Relaxed structures from a DFT study of the reaction 2 As (top layer) → As2(g) + a dimer vacancy (desorption of a group V dimer) at the two atoms of one dimer (bare As and bare As) on clean InAs(001)-c(4×4)β

They can include metastable forms and reference structures, such as a clean host or a free molecule. Learned potentials proposed many of the starting structures, and made any amorphous part.

A slab (As38H12In24), relaxed in r2SCAN+rVV10 with the first 28 atoms held:
74
Lattice="12.1652 0 0 0 12.1652 0 0 0 25" pbc="T T F"
H 3.739 0.698 6
H 9.822 0.698 6
H 5.385 2.343 6
H 11.467 2.343 6
H 0.698 3.739 6
H 6.781 3.739 6
H 3.739 6.781 6
H 9.822 6.781 6
H 5.385 8.426 6
H 11.467 8.426 6
H 0.698 9.822 6
H 6.781 9.822 6
As 4.562 1.521 6.994
As 10.645 1.521 6.994
As 1.521 4.562 6.994
As 7.603 4.562 6.994
As 4.562 7.603 6.994
As 10.645 7.603 6.994
As 1.521 10.645 6.994
As 7.603 10.645 6.994
In 0 0 8.514
In 6.083 0 8.514
In 3.041 3.041 8.514
In 9.124 3.041 8.514
In 0 6.083 8.514
In 6.083 6.083 8.514
In 3.041 9.124 8.514
In 9.124 9.124 8.514
As 1.578 1.445 10.04
As 7.597 1.455 10.037
As 4.495 4.556 10.037
As 10.628 4.59 10.03
As 1.488 7.59 10.043
As 7.631 7.587 10.03
As 10.63 10.613 10.043
As 4.486 10.703 10.04
In 5.899 2.858 11.505
In 12.162 2.991 11.467
In 6.032 9.121 11.466
In 2.909 5.996 11.559
In 9.176 6.136 11.59
In 12.14 9.1 11.632
In 9.037 12.035 11.559
In 2.933 12.058 11.71
As 7.527 4.484 12.733
As 10.698 1.369 12.923
As 4.411 7.655 12.923
As 1.435 4.478 13.117
As 7.519 10.559 13.116
As 4.451 1.409 13.285
As 10.655 7.614 13.285
As 1.441 10.564 13.263
In 9.076 2.971 14.125
In 6.013 6.034 14.124
In 3.028 9.018 14.744
In 12.062 12.151 14.745
In 2.711 2.86 14.766
In 0.208 6.134 14.763
In 9.176 9.333 14.762
In 5.901 11.834 14.765
As 7.568 1.68 15.835
As 4.722 4.527 15.836
As 10.354 4.481 15.841
As 7.522 7.313 15.84
As 1.112 1.583 16.481
As 1.815 7.408 16.469
As 4.624 10.235 16.48
As 10.45 10.939 16.469
As 6.628 3.586 17.197
As 8.445 5.405 17.208
As 9.368 0.823 17.347
As 11.223 2.675 17.344
As 3.865 6.326 17.347
As 5.716 8.181 17.343

A slab (As36H12In24), relaxed in r2SCAN+rVV10 with the first 28 atoms held:
72
Lattice="12.1652 0 0 0 12.1652 0 0 0 25" pbc="T T F"
H 3.739 0.698 6
H 9.822 0.698 6
H 5.385 2.343 6
H 11.467 2.343 6
H 0.698 3.739 6
H 6.781 3.739 6
H 3.739 6.781 6
H 9.822 6.781 6
H 5.385 8.426 6
H 11.467 8.426 6
H 0.698 9.822 6
H 6.781 9.822 6
As 4.562 1.521 6.994
As 10.645 1.521 6.994
As 1.521 4.562 6.994
As 7.603 4.562 6.994
As 4.562 7.603 6.994
As 10.645 7.603 6.994
As 1.521 10.645 6.994
As 7.603 10.645 6.994
In 0 0 8.514
In 6.083 0 8.514
In 3.041 3.041 8.514
In 9.124 3.041 8.514
In 0 6.083 8.514
In 6.083 6.083 8.514
In 3.041 9.124 8.514
In 9.124 9.124 8.514
As 1.563 1.465 10.026
As 7.597 1.48 10.046
As 4.521 4.556 10.046
As 10.589 4.604 10.026
As 7.645 7.548 10.026
As 1.514 7.562 10.045
As 10.604 10.638 10.045
As 4.507 10.687 10.026
In 12.132 3.008 11.438
In 6.049 9.09 11.438
In 5.941 2.9 11.558
In 2.976 6.017 11.592
In 12.025 8.984 11.558
In 9.059 12.099 11.592
In 9.085 6.044 11.651
In 3.002 12.125 11.651
As 10.635 1.512 12.977
As 1.439 4.48 13.034
As 7.494 4.453 13.006
As 4.553 7.594 12.977
As 1.411 10.535 13.007
As 7.522 10.563 13.034
As 4.493 1.452 13.278
As 10.576 7.535 13.278
In 0.066 0.04 14.496
In 9.163 3.108 14.496
In 6.149 6.122 14.495
In 3.082 9.19 14.496
In 2.765 2.981 14.717
In 12.104 5.804 14.717
In 8.846 9.062 14.717
In 6.022 11.888 14.717
As 7.592 1.49 16.113
As 4.532 4.55 16.114
As 1.509 7.572 16.113
As 10.614 10.633 16.113
As 1.386 1.367 16.34
As 10.491 4.426 16.34
As 7.468 7.449 16.341
As 4.408 10.51 16.34
As 9.69 0.567 16.416
As 3.608 6.649 16.417
As 11.458 2.334 17.196
As 5.375 8.417 17.197

A slab (As36H12In24), relaxed in r2SCAN+rVV10 with the first 28 atoms held:
72
Lattice="12.1652 0 0 0 12.1652 0 0 0 25" pbc="T T F"
H 3.739 0.698 6
H 9.822 0.698 6
H 5.385 2.343 6
H 11.467 2.343 6
H 0.698 3.739 6
H 6.781 3.739 6
H 3.739 6.781 6
H 9.822 6.781 6
H 5.385 8.426 6
H 11.467 8.426 6
H 0.698 9.822 6
H 6.781 9.822 6
As 4.562 1.521 6.994
As 10.645 1.521 6.994
As 1.521 4.562 6.994
As 7.603 4.562 6.994
As 4.562 7.603 6.994
As 10.645 7.603 6.994
As 1.521 10.645 6.994
As 7.603 10.645 6.994
In 0 0 8.514
In 6.083 0 8.514
In 3.041 3.041 8.514
In 9.124 3.041 8.514
In 0 6.083 8.514
In 6.083 6.083 8.514
In 3.041 9.124 8.514
In 9.124 9.124 8.514
As 1.563 1.467 10.03
As 7.596 1.482 10.042
As 4.53 4.543 10.036
As 10.591 4.605 10.03
As 1.501 7.571 10.036
As 7.63 7.559 10.04
As 10.606 10.638 10.042
As 4.518 10.672 10.04
In 12.139 3.015 11.453
In 2.936 5.977 11.546
In 6.012 9.054 11.491
In 5.971 2.918 11.567
In 9.105 6.076 11.647
In 12.042 9.012 11.567
In 3.035 12.147 11.647
In 9.06 12.101 11.578
As 10.632 1.508 12.975
As 1.437 4.479 13.049
As 7.528 4.483 13.002
As 4.478 7.517 12.985
As 1.442 10.569 13.002
As 7.522 10.564 13.039
As 4.479 1.506 13.284
As 10.629 7.52 13.285
In 0.105 0.081 14.489
In 9.203 3.146 14.49
In 5.892 5.86 14.496
In 2.819 8.931 14.494
In 8.983 9.14 14.662
In 6.099 12.025 14.662
In 2.838 3.118 14.803
In 0.076 5.879 14.803
As 7.627 1.548 16.151
As 7.464 7.456 16.167
As 4.414 10.506 16.166
As 10.672 10.668 16.15
As 1.414 1.413 16.324
As 10.536 4.455 16.324
As 4.54 4.552 16.318
As 1.51 7.581 16.317
As 9.732 0.608 16.399
As 5.355 8.397 16.393
As 11.489 2.365 17.194
As 3.599 6.641 17.193
